Relaxed structures: amorphous SiO2/HfO2 with an oxide layer of 75% Sc and 25% Ca

Each slab has the added oxide between SiO2 below and HfO2 above. Learned potentials melted, quenched and relaxed it. DFT then relaxed only its middle, for up to 12 steps.

A slab (Ca2Hf24O107Sc6Si24), relaxed in r2SCAN:
163
Lattice="10.5 0 0 0 10.5 0 0 0 29" pbc="T T F"
O 3.533 9.895 5.332
O 1.272 0.677 5.42
O 3.287 2.171 5.387
O 3.229 7.18 5.681
O 9.991 2.781 5.774
Si 2.821 0.724 5.934
O 2.45 4.68 5.898
O 9.232 0.253 6.123
O 5.011 3.895 6.075
Si 0.002 1.269 6.181
O 7.404 2.807 6.231
Si 3.462 3.5 6.294
Si 3.416 8.642 6.362
Si 2.376 6.126 6.592
Si 8.826 3.444 6.702
O 8.62 5.064 6.801
O 0.836 6.633 6.754
Si 6.089 3.212 7.079
O 1.993 8.897 7.158
O 7.237 9.408 7.249
O 4.726 8.61 7.295
Si 8.752 9.887 7.423
O 3.221 0.674 7.541
O 6.768 6.92 7.495
O 9.786 8.64 7.596
O 0.48 1.343 7.741
Si 0.744 7.982 7.684
O 5.498 1.942 7.901
O 3.233 3.182 7.893
Si 7.53 5.58 7.917
Si 6.188 8.374 7.913
O 6.457 4.384 8.13
O 3.021 6.167 8.107
O 9.069 2.975 8.244
Si 3.953 1.817 8.443
O 8.807 0.345 8.742
Si 9.789 1.639 8.801
O 1.051 7.482 9.204
O 8.344 5.814 9.324
Si 2.155 6.271 9.513
O 6.041 8.659 9.507
O 3.797 1.446 9.973
O 1.513 5.012 10.188
O 10.39 1.977 10.252
O 3.228 6.92 10.622
O 8.396 8.225 10.659
Si 8.292 6.527 10.76
O 2.814 9.505 10.815
Si 6.748 8.35 10.919
Si 3.25 0.508 11.157
O 6.66 6.669 11.175
O 0.055 10.065 11.222
Si 0.324 1.089 11.528
Si 2.714 8.094 11.654
O 1.962 1.321 11.856
O 9.321 6.247 11.918
Ca 0.802 5.243 12.247
O 1.264 7.712 12.243
O 6.391 9.178 12.189
O 4.31 0.548 12.341
Sc 9.944 8.582 12.274
Ca 4.723 5.921 12.471
O 10.109 1.71 12.829
O 3.87 8.02 12.794
O 2.831 5.008 13.391
Sc 4.976 9.469 13.574
O 7.643 1.151 13.677
Sc 3.185 1.53 13.826
O 9.544 9.811 13.805
Si 9.253 0.884 13.982
O 6.919 3.719 14.066
O 5.084 1.947 14.35
O 5.972 6.31 14.369
Si 6.689 2.14 14.507
O 3.234 10.265 14.565
O 0.584 4.412 14.708
Si 2.222 4.513 14.813
O 2.805 3.009 15.129
Si 6.587 4.991 15.082
O 9.602 1.721 15.333
O 5.014 8.894 15.572
Sc 9.803 3.525 16.019
O 5.289 4.667 16.042
O 7.915 4.991 16.045
O 6.775 1.886 16.109
O 2.667 5.433 16.076
Sc 4.43 6.84 16.141
Si 3.644 9.734 16.15
O 2.587 8.43 16.202
Sc 4.685 2.73 16.339
O 3.526 0.929 16.688
O 0.874 3.293 17.579
O 6.091 6.879 17.695
O 8.736 3.277 17.846
O 0.943 6.69 17.947
O 3.897 9.449 17.862
O 6.167 3.241 18.027
O 3.474 3.292 17.958
O 3.516 6.662 18.002
O 8.614 6.792 18.049
O 6.296 10.236 17.978
O 8.768 10.194 17.962
O 1.22 10.272 18.005
Hf 2.105 1.595 18.143
Hf 7.366 5.068 18.131
Hf 7.344 1.459 18.186
Hf 2.137 5.039 18.157
Hf 2.11 8.385 18.227
Hf 7.428 8.534 18.332
Hf 10.1 10.264 19.446
Hf 4.808 3.295 19.532
Hf 9.974 3.258 19.469
Hf 10.03 6.72 19.475
Hf 4.811 6.795 19.517
Hf 4.841 10.194 19.474
O 0.636 1.6 19.611
O 0.644 4.91 19.636
O 5.907 5.086 19.634
O 5.884 1.486 19.693
O 0.586 8.479 19.682
O 3.337 1.373 19.767
O 5.976 8.467 19.781
O 8.596 1.528 19.876
O 8.574 4.943 19.868
O 3.346 4.967 19.905
O 3.339 8.419 19.972
O 8.609 8.513 19.961
O 4.483 3.221 21.58
O 9.735 3.215 21.596
O 4.484 6.722 21.576
O 9.735 6.718 21.597
O 4.482 10.223 21.579
O 9.733 10.214 21.594
O 1.957 3.221 21.778
O 7.209 3.224 21.785
O 1.955 6.721 21.773
O 7.211 6.725 21.785
O 1.955 10.218 21.775
O 7.207 10.227 21.786
Hf 3.075 1.47 22.061
Hf 8.325 1.474 22.081
Hf 3.074 4.973 22.061
Hf 8.326 4.973 22.081
Hf 3.073 8.47 22.058
Hf 8.325 8.476 22.079
Hf 0.495 3.217 23.175
Hf 5.735 3.224 23.168
Hf 0.493 6.718 23.175
Hf 5.735 6.725 23.165
Hf 0.493 10.216 23.174
Hf 5.734 10.226 23.168
O 4.444 1.477 23.536
O 9.703 1.467 23.549
O 4.443 4.978 23.535
O 4.443 8.475 23.532
O 1.645 1.467 23.593
O 6.886 1.477 23.603
O 1.641 4.972 23.593
O 6.883 4.975 23.598
O 9.698 4.966 23.554
O 1.642 8.465 23.593
O 6.883 8.477 23.599
O 9.698 8.474 23.552

A slab (Ca2Hf24O107Sc6Si24), relaxed in r2SCAN:
163
Lattice="10.5 0 0 0 10.5 0 0 0 29" pbc="T T F"
O 6.418 1.572 5.463
O 6.151 4.342 5.489
O 4.098 6.416 5.464
O 1.29 6.825 5.508
O 8.534 3.008 5.636
O 9.166 7.465 5.608
O 7.341 9.453 5.769
O 0.769 2.7 6.035
Si 6.956 3.012 6.032
O 6.619 6.899 6.04
O 4.811 10.078 6.028
O 10.021 4.987 6.098
Si 5.498 5.743 6.096
Si 6.309 0.128 6.222
Si 10.364 6.546 6.238
Si 2.75 7.057 6.203
Si 7.791 7.989 6.323
Si 9.867 3.431 6.443
O 2.774 8.665 6.434
O 2.642 0.963 6.493
Si 3.431 10.082 6.856
Si 2.055 2.389 6.991
O 3.116 3.634 7.011
O 5.06 5.32 7.602
O 2.64 6.227 7.597
O 6.863 2.955 7.665
O 6.517 0.387 7.807
O 10.346 6.828 7.849
O 8.091 8.083 7.93
O 9.66 3.035 8.018
Si 3.524 4.917 7.956
O 1.585 2.335 8.549
O 3.594 10.123 8.463
Si 6.589 1.735 8.693
Si 9.029 7.041 8.769
O 8.13 5.674 8.943
O 4.988 1.845 9.144
Si 0.238 2.896 9.213
O 3.41 4.334 9.436
Si 4.283 0.476 9.693
O 0.244 4.396 9.874
O 7.388 1.448 10.081
O 9.699 7.662 10.12
O 5.89 4.549 10.332
Si 7.266 5.408 10.335
O 10.439 1.877 10.419
O 5.502 10.154 10.42
O 3.854 6.45 10.642
Si 4.283 4.861 10.68
O 3.214 0.837 10.863
O 6.757 6.814 10.966
Si 6.798 0.324 11.176
O 1.84 8.058 11.166
Si 10.062 4.735 11.299
O 8.438 4.752 11.294
Si 0.248 7.687 11.367
O 7.926 9.687 11.472
Si 3.244 7.373 11.809
O 0.217 6.114 11.864
Si 0.079 2.008 12.031
O 3.815 4.331 12.092
O 4.765 7.989 12.348
O 0.134 3.638 12.353
Si 2.964 0.956 12.467
Si 6.171 7.114 12.459
O 10.041 8.573 12.536
O 6.389 0.872 12.634
O 1.41 1.369 12.668
O 9.319 1.365 12.684
Si 8.507 9.067 12.855
O 7.532 7.753 13.163
O 3.859 2.019 13.331
O 2.731 6.915 13.272
O 3.294 10.071 13.258
O 5.978 5.841 13.45
Sc 4.834 3.924 13.768
Ca 1.207 5.293 13.87
Sc 7.946 1.532 14.011
O 6.568 3.113 14.089
O 8.361 9.902 14.238
Sc 4.989 0.566 14.299
Sc 3.687 8.365 14.462
O 9.603 5.391 14.638
Sc 7.801 6.038 14.765
O 5.518 9.074 14.759
O 1.101 3.778 15.376
O 6.601 0.904 15.586
O 8.658 2.565 15.616
O 4.695 3.817 15.801
O 3.723 0.551 15.856
Ca 1.74 1.77 15.917
O 8.108 7.616 15.946
Hf 7.1 9.423 15.963
Hf 6.65 3.11 16.132
O 3.36 7.559 16.142
Hf 9.858 4.088 16.271
O 7.614 4.83 16.329
O 0.165 2.549 17.486
O 0.246 8.931 17.523
O 10.203 5.814 17.563
O 5.544 9.301 17.574
Hf 9.196 7.702 17.729
O 8.087 9.466 17.72
Hf 4.234 0.569 17.792
O 5.646 2.283 17.758
Sc 4.018 3.959 17.909
O 4.97 5.848 17.894
O 2.855 2.026 18.033
Hf 3.933 7.711 18.009
O 2.966 9.617 18.335
O 2.216 4.41 18.643
O 7.44 4.077 19.024
O 2.259 7.261 19.006
O 7.582 7.33 18.984
Hf 1.117 2.489 19.147
Hf 0.868 5.747 19.238
Hf 1.18 9.175 19.198
Hf 6.749 9.366 19.332
Hf 6.349 5.737 19.352
O 7.608 0.656 19.489
O 0.594 0.571 19.645
Hf 6.636 2.329 19.577
O 5.097 0.537 19.692
O 4.98 3.988 19.732
O 10.247 7.58 19.668
O 5.163 7.676 19.731
O 10.409 4.034 19.778
O 3.214 2.312 21.302
O 8.464 2.312 21.305
O 3.214 5.814 21.302
O 8.464 5.813 21.305
O 3.215 9.312 21.302
O 8.464 9.31 21.304
O 0.492 2.309 21.505
O 5.743 2.311 21.5
O 0.492 5.809 21.503
O 5.743 5.81 21.499
O 0.493 9.31 21.502
O 5.742 9.312 21.499
Hf 4.632 0.562 21.787
Hf 9.881 0.557 21.789
Hf 4.631 4.062 21.785
Hf 9.88 4.059 21.79
Hf 4.63 7.561 21.785
Hf 9.88 7.559 21.79
Hf 1.967 2.309 22.889
Hf 7.217 2.31 22.89
Hf 1.968 5.808 22.889
Hf 7.217 5.81 22.89
Hf 1.969 9.308 22.889
Hf 7.216 9.31 22.889
O 0.823 0.558 23.315
O 3.265 0.561 23.259
O 6.072 0.562 23.311
O 8.513 0.559 23.262
O 0.822 4.059 23.317
O 3.263 4.061 23.258
O 6.072 4.062 23.313
O 8.513 4.062 23.263
O 0.824 7.559 23.314
O 3.264 7.561 23.261
O 6.072 7.561 23.311
O 8.513 7.561 23.264

A slab (Ca2Hf24O107Sc6Si24), relaxed in r2SCAN:
163
Lattice="10.5 0 0 0 10.5 0 0 0 29" pbc="T T F"
O 2.559 4.74 5.443
O 5.259 4.156 5.512
O 4.433 6.752 5.456
O 10.474 4.151 5.779
Si 4.066 5.213 5.89
O 2.59 8.597 5.889
O 5.955 1.586 5.997
O 5.133 9.379 5.952
O 7.864 3.404 6.19
O 10.284 9.016 6.167
Si 4.122 8.143 6.295
Si 6.244 3.152 6.377
Si 1.242 4.993 6.394
O 0.971 6.608 6.426
O 7.634 10.082 6.454
Si 6.064 0.06 6.611
Si 1.165 8.214 6.597
Si 9.262 3.897 6.854
Si 8.955 9.348 7.093
O 3.843 5.244 7.489
O 9.126 5.378 7.496
O 8.441 7.936 7.667
O 5.896 3.523 7.922
O 1.379 4.453 7.946
O 4.256 7.725 7.894
O 5.434 0.229 8.11
O 9.848 2.943 8.069
O 1.408 8.662 8.13
O 6.817 6.023 8.27
Si 8.358 6.497 8.346
O 9.446 10.3 8.307
Si 3.867 6.323 8.683
Si 0.545 3.571 9.043
Si 6.134 4.733 8.984
O 7.453 1.342 9.394
Si 6.223 0.251 9.523
O 2.534 6.709 9.542
Si 8.615 0.177 9.645
Si 1.847 8.224 9.604
O 1.484 2.453 9.697
O 4.86 5.476 9.692
O 8.958 6.669 9.863
O 7.354 9.566 9.926
O 7.267 4.201 10.012
O 2.999 9.205 10.147
O 10.109 4.266 10.201
O 0.501 8.268 10.471
O 5.14 0.261 10.692
O 9.605 0.444 10.873
Si 8.62 4.106 10.906
Si 9.83 7.319 11.142
Si 1.997 2.296 11.245
Si 3.724 10.136 11.259
O 2.751 0.898 11.444
O 8.596 2.655 11.597
O 2.855 3.632 11.555
O 0.23 6.296 12.015
Si 9.661 1.553 12.089
O 0.66 2.176 12.19
O 8.367 5.114 12.152
O 8.902 8.095 12.184
Sc 1.918 5.454 12.496
Ca 6.761 8.619 12.46
O 4.14 9.22 12.509
O 3.847 5.936 12.607
Hf 4.31 3.966 13.205
O 9.185 0.955 13.471
O 4.072 2.058 13.582
O 6.277 4.453 13.649
Si 7.903 4.692 13.649
Sc 3.893 7.714 13.85
O 2.23 4.014 13.957
O 6.907 10.215 14.017
O 5.802 7.304 14.075
O 2.076 6.808 14.176
Ca 10.063 7.384 14.284
O 8.69 3.575 14.447
Si 8.309 0.279 14.653
O 8.015 5.972 14.707
O 1.408 0.513 14.939
Hf 2.527 2.078 14.924
O 4.265 4.527 15.188
O 9.261 9.584 15.195
O 0.269 5.391 15.273
Hf 5.861 5.794 15.394
Sc 5.617 0.344 15.486
Hf 2.218 5.376 15.609
O 4.392 9.252 15.657
O 7.666 1.237 15.837
Sc 9.165 4.728 16.048
O 4.138 1.596 16.08
O 4.047 6.793 16.095
Sc 0.427 9.944 16.254
O 1.667 3.191 16.422
O 0.582 7.935 16.411
Si 4.253 8.216 16.917
O 6.729 5.234 17.114
O 9.414 3.252 17.486
O 6.026 0.386 17.596
O 9.821 0.655 17.602
O 1.862 5.998 17.599
O 2.193 0.616 17.676
O 9.716 6.11 17.717
Si 0.556 7.095 17.845
Hf 7.71 1.918 17.933
O 5.56 8.181 17.87
O 3.052 8.533 17.936
Hf 4.235 1.654 18.046
Hf 0.786 2.175 18
O 5.809 2.886 18.184
O 3.014 3.053 18.688
O 0.575 8.518 18.819
Hf 6.226 4.775 19.049
O 7.979 8.69 19.052
Hf 6.302 9.546 19.143
Hf 9.437 4.736 19.235
Hf 2.269 9.818 19.215
O 7.834 3.437 19.343
Hf 2.404 4.847 19.268
Sc 9.487 9.87 19.274
O 0.651 3.562 19.393
O 4.169 0.286 19.595
O 7.754 0.709 19.571
O 4.302 5.568 19.573
O 0.755 0.66 19.741
O 7.741 5.903 19.735
O 0.712 6.056 19.74
O 2.49 4.692 21.335
O 5.991 4.692 21.335
O 9.492 4.691 21.334
O 2.491 9.94 21.336
O 5.99 9.941 21.336
O 9.493 9.941 21.337
O 2.491 1.966 21.528
O 5.991 1.967 21.531
O 9.489 1.967 21.528
O 2.49 7.218 21.527
O 5.991 7.218 21.53
O 9.49 7.217 21.528
Hf 0.739 0.852 21.818
Hf 4.24 0.852 21.819
Hf 7.74 0.852 21.82
Hf 0.74 6.102 21.817
Hf 4.24 6.103 21.817
Hf 7.74 6.103 21.817
Hf 2.491 3.438 22.918
Hf 5.991 3.438 22.918
Hf 9.49 3.439 22.918
Hf 2.491 8.688 22.919
Hf 5.991 8.688 22.92
Hf 9.492 8.688 22.92
O 0.74 2.291 23.341
O 4.241 2.291 23.344
O 7.74 2.29 23.346
O 0.739 4.732 23.291
O 4.239 4.732 23.291
O 7.742 4.731 23.291
O 0.741 7.54 23.343
O 4.24 7.54 23.343
O 7.741 7.54 23.345
O 0.741 9.982 23.294
O 4.24 9.982 23.294
O 7.74 9.981 23.293

A slab (Ca2Hf24O107Sc6Si24), relaxed in r2SCAN:
163
Lattice="10.5 0 0 0 10.5 0 0 0 29" pbc="T T F"
O 8.712 0.802 5.444
O 3.571 0.845 5.611
O 0.924 1.578 5.559
O 3.072 6.178 5.6
O 9.361 3.34 5.686
O 2.744 3.464 5.7
O 6.132 10.405 5.842
O 8.337 8.736 5.885
Si 9.87 1.815 6.024
O 0.664 5.128 6.007
Si 2.43 1.911 6.128
O 8.807 6.131 6.095
O 4.128 8.732 6.07
Si 2.249 4.91 6.248
Si 7.721 10.218 6.187
Si 9.651 4.77 6.43
Si 4.583 10.281 6.369
Si 3.612 7.319 6.656
Si 8.448 7.494 6.926
O 4.711 6.505 7.534
O 9.931 1.533 7.627
O 7.008 7.413 7.62
O 2.352 7.602 7.666
O 2.51 1.845 7.755
O 7.852 10.403 7.8
O 2.392 4.998 7.873
O 4.439 0.126 7.972
O 9.295 4.494 8.002
O 9.434 7.773 8.204
O 7.606 2.42 8.296
O 6.715 4.896 8.384
Si 6.062 6.389 8.395
Si 8.604 1.15 8.481
Si 2.115 6.365 8.705
Si 3.667 1.329 8.774
Si 7.96 3.932 8.755
O 4.771 2.489 9.15
O 0.654 6.422 9.4
Si 10.225 7.742 9.591
O 0.703 9.05 9.745
O 5.895 7.076 9.831
O 2.867 0.474 9.924
O 9.036 0.666 9.943
O 3.092 6.545 10
O 8.237 3.97 10.36
Si 1.795 9.944 10.61
Si 5.024 3.128 10.658
O 5.366 4.705 10.67
O 9.159 7.577 10.817
Si 5.706 6.202 11.144
O 0.806 0.486 11.414
Si 9.699 0.713 11.425
O 6.363 2.417 11.351
O 2.663 8.803 11.419
O 3.657 3.004 11.509
Si 2.954 7.176 11.508
Si 7.858 3.087 11.668
O 7.139 6.186 11.939
O 9.12 2.125 11.972
O 4.526 6.855 12.085
Si 8.443 7.22 12.238
O 1.864 6.448 12.407
O 9.138 10.091 12.42
O 7.43 8.35 12.955
O 7.58 3.792 13.108
Si 3.605 3.06 13.155
O 9.501 6.81 13.362
O 4.122 1.6 13.632
Si 8.074 9.712 13.587
O 4.84 4.04 13.711
O 2.295 3.663 13.87
O 7.164 0.477 14
O 10.085 4.052 14.046
Hf 1.072 5.449 14.007
Ca 5.986 6.078 14.086
Sc 6.061 2.274 14.181
Si 8.564 4.042 14.507
O 8.815 9.328 14.995
O 7.94 5.427 15.098
O 2.683 5.97 15.093
O 8.093 2.681 15.28
Ca 3.572 0.407 15.591
Sc 9.002 7.184 15.582
O 0.157 6.105 15.711
Sc 3.783 4.36 15.767
O 4.919 9.084 15.832
O 2.043 9.208 15.811
Sc 8.446 0.771 15.861
O 5.216 2.464 15.876
O 5.048 5.907 15.971
Sc 3.441 7.666 16.065
O 7.158 0.588 17.271
O 9.859 0.701 17.335
O 1.95 4.017 17.28
O 7.198 7.526 17.274
O 1.938 0.811 17.417
O 9.861 7.821 17.393
O 1.935 7.408 17.536
Hf 0.976 9.318 17.494
O 4.64 0.588 17.644
O 7.026 4.124 17.643
O 9.907 4.02 17.653
O 4.539 4.096 17.653
Hf 5.764 9.274 17.738
Hf 0.69 5.761 17.767
O 4.57 7.58 17.842
Hf 5.887 2.379 17.862
Hf 5.906 5.865 17.905
Hf 0.732 2.382 17.973
Hf 8.569 7.677 19.022
Hf 8.592 0.521 19.1
Hf 3.297 0.58 19.143
Hf 8.476 4.121 19.084
O 2.161 9.381 19.101
O 7.383 9.356 19.136
O 7.463 2.257 19.229
Hf 3.251 4.107 19.182
O 2.062 5.692 19.315
O 7.443 5.945 19.313
Sc 3.156 7.513 19.257
O 2.126 2.384 19.41
O 9.942 5.948 19.412
O 4.699 2.35 19.548
O 9.932 9.407 19.501
O 9.972 2.242 19.557
O 4.686 5.742 19.588
O 4.7 9.457 19.569
O 3.543 0.605 21.226
O 8.796 0.599 21.225
O 3.544 4.092 21.217
O 8.798 4.111 21.217
O 3.549 7.582 21.223
O 8.801 7.61 21.215
O 0.822 0.601 21.431
O 6.068 0.602 21.421
O 0.821 4.104 21.419
O 6.073 4.101 21.405
O 0.828 7.604 21.416
O 6.074 7.598 21.406
Hf 4.952 2.353 21.707
Hf 10.209 2.354 21.709
Hf 4.953 5.848 21.701
Hf 10.209 5.856 21.702
Hf 4.96 9.347 21.704
Hf 10.209 9.351 21.714
Hf 2.293 0.599 22.814
Hf 7.54 0.603 22.805
Hf 2.293 4.1 22.806
Hf 7.537 4.106 22.797
Hf 2.292 7.595 22.808
Hf 7.542 7.601 22.797
O 1.142 2.354 23.239
O 3.583 2.353 23.183
O 6.39 2.359 23.23
O 8.829 2.36 23.171
O 3.582 5.839 23.177
O 1.139 5.854 23.235
O 6.388 5.852 23.226
O 8.829 5.86 23.168
O 1.144 9.346 23.245
O 3.584 9.343 23.171
O 6.393 9.349 23.229
O 8.832 9.352 23.181

A slab (Ca2Hf24O107Sc6Si24), relaxed in r2SCAN:
163
Lattice="10.5 0 0 0 10.5 0 0 0 29" pbc="T T F"
O 4.519 5.859 5.381
O 6.736 7.377 5.52
O 4.384 8.617 5.483
O 4.951 3.143 5.716
O 5.227 0.574 5.918
O 8.844 5.83 5.858
Si 5.155 7.275 5.904
O 8.979 3.137 6.057
O 2.621 10.382 6.17
O 0.638 4.596 6.315
Si 4.517 4.554 6.372
Si 4.161 9.939 6.389
Si 8.043 7.101 6.455
O 9.036 8.365 6.517
O 8.569 0.456 6.564
O 1.422 2.11 6.625
Si 9.541 4.578 6.574
Si 5.426 1.963 6.733
Si 8.461 1.982 7.079
O 3.075 4.313 7.065
Si 1.598 0.597 7.205
Si 1.624 3.633 7.179
O 6.899 2.22 7.298
Si 9.264 9.726 7.353
O 0.322 10.137 7.398
O 5.689 4.797 7.479
O 5.017 7.252 7.53
O 7.51 6.721 7.952
O 4.37 9.854 8.029
O 4.508 1.939 8.086
O 9.303 4.631 8.207
Si 6.006 6.187 8.251
O 9.339 2.092 8.46
O 2.257 0.732 8.684
O 1.1 3.578 8.732
O 8.564 9.489 8.821
Si 3.866 0.668 8.87
Si 10.008 3.449 9.092
O 5.762 6.139 9.851
O 4.302 0.681 10.384
O 9.812 3.344 10.663
Ca 8.858 9.549 10.867
Si 5.937 6.09 11.447
Si 4.362 0.995 11.947
O 6.362 4.585 11.895
O 9.656 7.813 11.861
O 7.153 7.048 11.964
O 5.518 2.122 12.241
Si 9.531 3.657 12.198
O 4.586 6.544 12.225
O 9.167 5.23 12.302
O 2.993 1.6 12.523
Si 8.664 6.805 12.546
O 4.849 10.04 12.544
O 8.358 2.636 12.721
Si 5.642 3.578 12.94
O 0.354 3.618 13.123
O 7.331 0.04 13.171
O 9.774 0.619 13.244
O 4.157 4.235 13.174
Sc 2.386 3.159 13.482
O 2.207 5.481 13.49
Si 3.757 6.032 13.542
Si 8.319 1.273 13.619
O 1.308 9.607 13.648
Si 5.877 10.011 13.794
Sc 0.26 5.648 14.021
O 3.299 7.747 14.075
O 8.875 6.755 14.162
Si 0.41 0.27 14.342
O 6.325 3.54 14.4
Si 1.956 8.489 14.613
O 5.287 0.7 14.722
O 5.97 8.651 14.682
O 1.242 1.605 14.794
O 4.589 6.017 15.018
O 0.953 7.32 15.116
O 8.116 1.563 15.196
O 3.256 2.962 15.48
O 10.258 10.16 15.705
O 0.602 4.685 15.771
O 2.673 9.396 15.837
Ca 7.708 7.233 15.966
Hf 4.407 8.003 16.015
Hf 4.123 0.991 16.234
Hf 6.958 3.223 16.25
Hf 1.296 2.902 16.453
Sc 4.003 4.738 16.49
O 8.178 4.78 16.557
Sc 8.676 0.405 16.914
Sc 0.945 6.359 17.032
O 4.89 9.719 17.049
O 5.491 1.89 17.244
O 3.059 6.935 17.206
O 10.446 1.756 17.296
O 5.656 4.383 17.268
O 8.052 9.038 17.334
Sc 1.098 10.209 17.374
O 2.509 1.347 17.544
O 5.818 7.349 17.573
O 7.956 2.189 17.744
O 2.449 4.057 17.656
O 0.747 8.263 17.663
O 9.407 6.586 17.809
Si 8.723 5.107 18.07
O 9.849 4.064 18.538
Hf 6.008 9.284 18.725
O 9.891 10.42 18.698
Hf 9.433 8.425 18.928
O 2.353 9.774 18.975
O 7.237 0.253 19.133
O 7.518 5.28 19.121
O 1.434 5.971 19.068
Hf 9.591 2.18 19.215
Hf 2.452 7.745 19.192
Hf 6.188 1.896 19.256
Hf 5.913 6.348 19.416
O 4.755 0.342 19.46
O 4.152 5.485 19.523
Hf 2.928 1.065 19.579
Hf 2.513 4.424 19.584
O 7.511 8.048 19.791
O 4.517 8.11 19.819
O 1.124 2.648 19.892
O 4.131 2.797 19.896
O 7.831 2.774 20.065
O 0.645 8.193 20.056
O 2.558 1.504 21.591
O 6.05 1.502 21.593
O 9.545 1.501 21.593
O 2.554 6.76 21.566
O 6.048 6.755 21.57
O 9.546 6.757 21.567
O 2.554 4.03 21.776
O 6.05 4.028 21.787
O 9.55 4.027 21.782
O 2.557 9.287 21.765
O 6.059 9.285 21.767
O 9.554 9.285 21.765
Hf 0.805 8.17 22.045
Hf 4.306 8.168 22.046
Hf 7.805 8.167 22.049
Hf 0.803 2.916 22.074
Hf 4.301 2.912 22.078
Hf 7.799 2.914 22.08
Hf 2.557 0.246 23.169
Hf 6.057 0.246 23.172
Hf 9.555 0.246 23.17
Hf 2.553 5.508 23.155
Hf 6.05 5.508 23.162
Hf 9.552 5.508 23.157
O 0.804 1.541 23.544
O 0.801 6.8 23.517
O 4.299 6.8 23.524
O 7.799 6.801 23.525
O 4.304 1.54 23.553
O 7.799 1.542 23.554
O 0.804 4.361 23.591
O 4.298 4.358 23.599
O 7.802 4.361 23.597
O 0.806 9.598 23.583
O 4.308 9.596 23.583
O 7.809 9.597 23.588

A slab (Ca2Hf24O107Sc6Si24), relaxed in r2SCAN:
163
Lattice="10.5 0 0 0 10.5 0 0 0 29" pbc="T T F"
O 7.79 6.24 5.475
O 4.939 6.402 5.527
O 10.41 6.859 5.466
O 6.233 4.165 5.7
O 9.533 4.225 5.806
O 0.733 9.463 5.837
O 2.525 7.428 5.85
O 2.498 0.951 6.015
Si 6.339 5.727 6.031
O 10.414 1.648 6.122
O 7.831 2.153 6.097
Si 9.263 5.832 6.058
Si 0.988 7.881 6.186
O 5.089 1.95 6.259
Si 1.001 0.464 6.463
Si 9.294 2.764 6.531
Si 6.422 2.822 6.568
Si 3.802 6.824 6.642
Si 3.625 1.691 6.927
O 2.949 3.075 7.414
O 6.349 5.993 7.637
O 4.55 7.909 7.607
O 3.467 5.588 7.676
O 9.305 6.053 7.682
O 0.857 7.606 7.788
O 1.061 4.887 8.025
O 0.977 0.293 8.069
O 7.126 8.416 8.112
O 3.947 0.714 8.161
O 9.174 3.035 8.155
O 6.599 3.22 8.155
Si 2.572 4.368 8.288
Si 5.906 7.375 8.342
Si 0.24 6.236 8.418
O 9.079 9.995 8.801
O 6.504 0.295 8.905
Si 7.905 3.385 9.132
Si 7.565 9.588 9.131
Si 0.115 10.239 9.315
Si 4.943 0.429 9.408
O 7.835 4.795 9.808
O 2.88 4.375 9.867
O 0.068 6.452 10
O 5.691 7.112 9.963
O 4.635 9.453 10.029
O 0.772 8.989 10.101
O 0.121 0.93 10.383
O 8.025 2.329 10.472
O 4.687 1.412 10.702
O 2.472 7.003 10.688
O 7.235 9.079 10.653
Si 5.698 8.526 10.804
Si 0.918 7.562 10.86
Si 2.861 5.472 11.081
Ca 6.519 5.325 11.396
O 2.267 1.795 11.678
Si 0.759 1.226 11.83
O 4.211 5.288 11.945
Si 8.577 2.577 11.975
Si 3.787 1.39 12.089
O 10.256 2.514 12.209
O 1.749 4.98 12.175
O 5.355 8.316 12.335
O 0.388 7.569 12.364
O 8.479 4.112 12.503
O 3.723 10.384 12.751
O 0.646 0.071 12.889
O 8.001 1.448 12.997
Sc 0.054 4.438 13.068
O 4.293 2.519 13.159
Sc 3.292 4.289 13.524
Si 4.817 9.397 13.457
O 6.668 5.799 13.582
Sc 10.334 8.971 13.694
O 8.406 9.397 13.725
O 5.965 0.024 13.762
Si 7.572 0.201 13.985
O 1.538 3.497 14.204
Si 7.796 5.043 14.497
O 9.45 5.388 14.557
O 4.528 8.438 14.692
O 7.47 3.482 14.851
Sc 5.403 6.645 15.073
Ca 5.454 2.16 15.189
O 3.937 5.223 15.221
O 10.463 0.983 15.519
O 7.52 0.753 15.552
O 0.128 8.658 15.6
O 3.239 1.144 15.816
Hf 1.521 2.258 15.796
Sc 8.859 2.375 15.927
O 7.29 5.891 15.862
O 10.47 3.557 16.348
Sc 10.379 5.527 16.586
Hf 0.013 10.015 16.975
O 2.431 3.567 17.159
O 5.21 6.616 17.171
O 5.459 1.36 17.294
O 8.138 3.627 17.359
O 8.589 9.137 17.369
O 2.01 9.236 17.369
Hf 3.58 0.126 17.525
O 5.303 4.061 17.477
Hf 3.552 5.261 17.505
O 1.595 6.275 17.484
O 5.29 9.387 17.478
Hf 7.066 0.073 17.742
Hf 6.972 5.288 17.747
O 9.027 1.132 17.751
O 1.333 1.184 17.771
O 9.103 6.201 17.943
Hf 1.932 7.895 18.837
Hf 5.303 2.623 18.931
Hf 1.897 2.715 18.941
Hf 5.221 7.917 18.882
Hf 8.648 7.893 18.931
Hf 8.674 2.677 19.002
O 3.579 6.666 19.038
O 3.59 1.452 19.055
O 6.904 6.749 19.134
O 0.043 8.784 19.216
O 6.996 1.43 19.256
O 0.04 3.541 19.388
O 3.526 4.012 19.397
O 3.526 9.177 19.414
O 7.025 9.238 19.407
O 7.006 3.984 19.492
O 1.778 2.731 21.075
O 5.275 2.729 21.075
O 8.776 2.73 21.076
O 1.774 7.98 21.076
O 5.277 7.98 21.078
O 8.776 7.98 21.078
O 1.778 0.005 21.271
O 5.279 0.004 21.27
O 8.776 0.004 21.275
O 1.78 5.255 21.268
O 5.276 5.255 21.271
O 8.777 5.253 21.274
Hf 0.028 4.141 21.559
Hf 3.527 4.141 21.56
Hf 7.026 4.142 21.559
Hf 0.027 9.391 21.562
Hf 3.527 9.392 21.56
Hf 7.027 9.391 21.564
Hf 1.778 1.478 22.658
Hf 5.278 1.476 22.658
Hf 8.777 1.476 22.66
Hf 1.779 6.725 22.658
Hf 5.276 6.726 22.66
Hf 8.778 6.726 22.66
O 0.028 2.768 23.029
O 3.527 2.769 23.031
O 7.023 2.768 23.03
O 0.027 8.016 23.033
O 3.523 8.019 23.03
O 7.026 8.018 23.035
O 0.028 0.328 23.085
O 3.528 0.329 23.084
O 7.026 0.329 23.089
O 0.03 5.576 23.084
O 3.528 5.578 23.087
O 7.025 5.579 23.084
